Relaxed structures from a DFT study of the aqueous cleavage of the Ga-N bond of GaCl2(H2O)-NH2 (a cluster model of GaN) by HF; 3 further explicit waters

They can include metastable forms and fragments. Learned potentials proposed many of the starting structures.

The reactants' complex (2 Cl, 1 F, 1 Ga, 11 H, 1 N and 4 O atoms, singlet), relaxed in B3LYP-D4 in a continuum of water:
20
pbc="F F F"
O -0.161 1.866 0.032
Ga -1.86 1.11 0.115
Cl -3.136 2.067 -1.402
Cl -2.697 1.238 2.148
N -1.682 -0.814 -0.334
F 1.087 1.465 -1.928
O 0.861 -1.59 0.781
O 1.317 0.805 2.019
O 2.124 -0.992 -1.543
H 0.499 1.657 -1.026
H 1.757 -0.101 -1.75
H -2.503 -1.359 -0.049
H -0.843 -1.216 0.132
H 1.125 -2.454 1.13
H 1.368 -1.465 -0.064
H 1.187 -0.125 1.707
H 0.857 0.855 2.871
H 0.404 1.557 0.794
H 1.86 -1.553 -2.288
H -1.562 -0.95 -1.344

The products' complex (2 Cl, 1 F, 1 Ga, 11 H, 1 N and 4 O atoms, singlet), relaxed in B3LYP-D4 in a continuum of water:
20
pbc="F F F"
O -0.724 -0.96 -1.365
Ga 0.545 -2.205 -0.908
Cl 1.843 -2.833 -2.588
Cl -0.449 -3.926 0.058
N -2.187 -0.157 0.809
F 1.687 -1.478 0.351
O 0.509 1.453 -2.011
O 1.707 1.195 0.464
O -0.512 1.793 1.97
H 1.035 1.465 -1.177
H 0.338 1.615 1.498
H -3.09 0.243 0.533
H -2.355 -0.95 1.437
H -0.305 -0.125 -1.682
H 1.165 1.366 -2.72
H 2.579 1.551 0.693
H 1.8 0.214 0.473
H -1.657 -0.486 -0.048
H -0.314 1.656 2.909
H -1.615 0.568 1.305

An intermediate (2 Cl, 1 F, 1 Ga, 11 H, 1 N and 4 O atoms, singlet), relaxed in B3LYP-D4 in a continuum of water:
20
pbc="F F F"
O 2.478 -1.416 -0.146
Ga -1.256 1.978 -0.403
Cl -2.929 2.519 0.915
Cl -1.039 3.293 -2.149
N -1.395 0.108 -0.968
F 0.292 2.071 0.573
O 1.039 -0.56 -2.323
O -1.315 -1.511 1.437
O 1.059 -0.167 1.86
H 2.01 -1.015 0.626
H 2.385 -2.373 -0.028
H -2.22 -0.053 -1.554
H -1.456 -0.52 -0.14
H 1.594 -0.866 -1.563
H 1.465 0.254 -2.632
H 1.468 0.005 2.721
H -0.547 -0.162 -1.514
H -0.483 -1.07 1.73
H -1.986 -1.227 2.075
H 0.834 0.713 1.483
